Relaxed crystal structures

SrThTe2 (R-3m), relaxed in r2SCAN+rVV10:
{"group": "R-3m", "cell": {"a": 4.39, "c": 23.998}, "sites": [["Sr", "3a", 0, 0, 0], ["Th", "3b", 0, 0, 0.5], ["Te", "6c", 0, 0, 0.2484]]}

Ti3Te (Fm-3m), relaxed in r2SCAN:
{"group": "Fm-3m", "cell": {"a": 6.554}, "sites": [["Te", "4a", 0, 0, 0], ["Ti", "4b", 0.5, 0.5, 0.5], ["Ti", "8c", 0.25, 0.25, 0.25]]}

La2PoTe (R-3m), relaxed in r2SCAN+rVV10:
{"group": "R-3m", "cell": {"a": 4.616, "c": 22.794}, "sites": [["Te", "3a", 0, 0, 0], ["Po", "3b", 0, 0, 0.5], ["La", "6c", 0, 0, 0.2559]]}

LaAcTe2 (R-3m), relaxed in r2SCAN+rVV10:
{"group": "R-3m", "cell": {"a": 4.645, "c": 22.802}, "sites": [["Ac", "3a", 0, 0, 0], ["La", "3b", 0, 0, 0.5], ["Te", "6c", 0, 0, 0.247]]}
